Relaxed surfaces of BaCa4O5 (I4/m)

Miller indices refer to the conventional cell with roughly a = 7.8 Å, c = 5.0 Å. A slab's termination, or an adsorbate's site, needn't be the most stable one. Unless it was free, the lattice is the bulk crystal's, which may come from another functional.

A (001) slab (5 Ba, 20 Ca and 25 O atoms), relaxed in r2SCAN:
50
Lattice="7.8337 0 0 0 7.8337 0 0 0 25.8107" pbc="T T F"
Ba 3.917 3.917 7.634
O 0 0 7.866
Ca 5.483 0.753 8.061
O 3.06 1.441 8.075
Ca 0.753 2.351 8.061
O 6.393 3.06 8.075
O 1.441 4.773 8.075
Ca 7.081 5.483 8.061
O 4.773 6.393 8.075
Ca 2.351 7.081 8.061
O 3.917 3.917 10.272
Ba 0 0 10.431
O 5.346 0.864 10.432
Ca 3.148 1.575 10.407
O 0.864 2.487 10.432
Ca 6.258 3.148 10.407
Ca 1.575 4.686 10.407
O 6.97 5.346 10.432
Ca 4.686 6.258 10.407
O 2.487 6.97 10.432
O 0 0 12.905
Ca 5.44 0.774 12.905
O 3.054 1.437 12.905
Ca 0.774 2.394 12.905
O 6.397 3.054 12.905
Ba 3.917 3.917 12.905
O 1.437 4.779 12.905
Ca 7.059 5.44 12.905
O 4.779 6.397 12.905
Ca 2.394 7.059 12.905
Ba 0 0 15.379
O 5.346 0.864 15.379
Ca 3.148 1.575 15.404
O 0.864 2.487 15.379
Ca 6.258 3.148 15.404
Ca 1.575 4.686 15.404
O 6.97 5.346 15.379
Ca 4.686 6.258 15.404
O 2.487 6.97 15.379
O 3.917 3.917 15.538
Ca 5.483 0.753 17.75
O 3.06 1.441 17.736
Ca 0.753 2.351 17.75
O 6.393 3.06 17.736
O 1.441 4.773 17.736
Ca 7.081 5.483 17.75
O 4.773 6.393 17.736
Ca 2.351 7.081 17.75
O 0 0 17.945
Ba 3.917 3.917 18.176

A (310) slab (5 Ba, 20 Ca and 25 O atoms), relaxed in r2SCAN:
50
Lattice="5.0054 0 0 2.5027 12.3862 0 0 0 26.0631" pbc="T T F"
Ba 2.503 4.983 7.662
O 5.005 4.892 8.14
O 2.503 7.616 8.143
O 2.503 12.367 8.053
O 2.503 2.321 8.194
Ca 5.005 2.389 8.197
Ca 5.005 7.612 8.179
Ca 2.503 9.947 8.244
Ca 5.005 12.344 8.164
O 5.005 9.932 8.266
O 5.005 7.425 10.381
Ca 2.503 2.624 10.495
O 5.005 2.662 10.494
Ca 5.005 4.982 10.464
Ca 2.503 7.412 10.488
O 5.005 12.27 10.513
O 2.503 5.011 10.591
O 2.503 9.75 10.624
Ca 5.005 9.894 10.597
Ba 5.005 0.036 10.672
O 2.503 2.442 12.778
Ca 5.005 2.511 12.951
O 5.005 4.781 13.032
Ca 2.503 4.947 12.963
O 2.503 7.432 13.032
Ba 5.005 7.432 13.032
O 5.005 10.082 13.031
Ca 2.503 9.917 13.1
Ca 5.005 12.353 13.113
O 5.005 0.036 13.285
Ba 2.503 2.441 15.391
O 2.503 5.113 15.439
O 5.005 2.593 15.55
Ca 5.005 4.97 15.466
O 2.503 9.852 15.472
Ca 2.503 7.451 15.575
Ca 5.005 9.881 15.599
Ca 2.503 12.24 15.569
O 5.005 12.201 15.569
O 5.005 7.438 15.682
Ca 2.503 4.917 17.819
O 5.005 4.931 17.798
Ca 2.503 0.088 17.866
O 5.005 0.157 17.869
Ca 5.005 2.52 17.9
O 2.503 7.248 17.92
Ca 5.005 7.252 17.884
O 5.005 9.971 17.924
O 2.503 2.496 18.01
Ba 2.503 9.881 18.401

A (110) slab (3 Ba, 12 Ca and 15 O atoms), relaxed in r2SCAN with the first 14 atoms held:
30
Lattice="5.0054 0 0 2.5027 5.5393 0 0 0 31.2903" pbc="T T F"
O 5.005 3.147 12.288
Ca 2.503 3.292 12.312
O 0 0 13.439
Ba 2.503 0 13.439
Ca 5.005 2.248 14.567
O 2.503 2.392 14.59
Ca 2.503 4.412 15.687
O 5.005 4.388 15.831
O 5.005 1.151 16.587
Ca 2.503 1.128 16.731
O 2.503 3.147 17.827
Ca 5.005 3.292 17.851
Ba 0 0 18.979
O 2.503 0 18.979
Ba 5.005 0.168 7.726
O 2.503 0.225 8.151
O 5.005 2.231 9.131
Ca 2.503 2.202 9.204
Ca 5.005 4.401 10.023
O 2.503 4.417 10.114
O 2.503 1.19 11.147
Ca 5.005 1.104 11.209
Ca 2.503 2.245 20.051
O 5.005 2.396 20.106
Ca 5.005 4.44 21.407
O 2.503 4.395 21.477
O 2.503 1.173 22.075
Ca 5.005 1.18 22.131
O 5.005 3.066 23.237
Ca 2.503 3.046 23.256

A (110) slab (6 Ba, 24 Ca and 30 O atoms), relaxed in r2SCAN:
60
Lattice="5.0054 0 0 0 11.0786 0 0 0 32.4178" pbc="T T F"
Ba 0 0.393 7.659
O 2.503 0.424 8.118
Ca 0 7.986 9.098
O 2.503 8.001 9.077
O 0 2.379 9.166
Ca 2.503 2.372 9.247
Ca 2.503 10.09 9.959
O 0 10.025 10.057
Ca 0 4.34 10.291
O 2.503 4.406 10.377
O 0 6.692 10.859
Ca 2.503 6.705 10.912
Ca 0 1.122 11.217
O 2.503 1.216 11.157
O 0 3.182 12.331
O 2.503 8.655 12.27
Ca 0 8.896 12.274
Ca 2.503 3.328 12.423
O 0 11.002 13.308
Ba 0 5.651 13.355
Ba 2.503 11.068 13.466
O 2.503 5.455 13.599
Ca 2.503 7.783 14.549
Ca 0 2.299 14.595
O 2.503 2.371 14.613
O 0 7.945 14.574
Ca 2.503 4.43 15.687
Ca 0 9.939 15.707
O 0 4.407 15.822
O 2.503 9.895 15.819
O 0 1.132 16.596
O 2.503 6.723 16.599
Ca 2.503 1.109 16.731
Ca 0 6.679 16.711
Ca 0 3.241 17.823
O 2.503 3.169 17.805
O 0 8.673 17.843
Ca 2.503 8.835 17.869
O 2.503 0.084 18.819
Ba 2.503 5.549 18.952
O 0 5.616 19.11
Ba 0 10.967 19.063
Ca 2.503 2.211 19.995
O 0 2.357 20.086
Ca 0 7.722 20.144
O 2.503 7.962 20.148
Ca 0 4.417 21.201
O 2.503 4.323 21.261
Ca 2.503 9.913 21.506
O 0 9.925 21.558
O 2.503 1.134 22.041
Ca 0 1.199 22.127
O 0 6.593 22.361
Ca 2.503 6.527 22.459
Ca 2.503 3.168 23.171
O 0 3.16 23.251
Ca 0 8.632 23.32
O 2.503 8.617 23.341
O 2.503 5.115 24.3
Ba 0 5.146 24.759
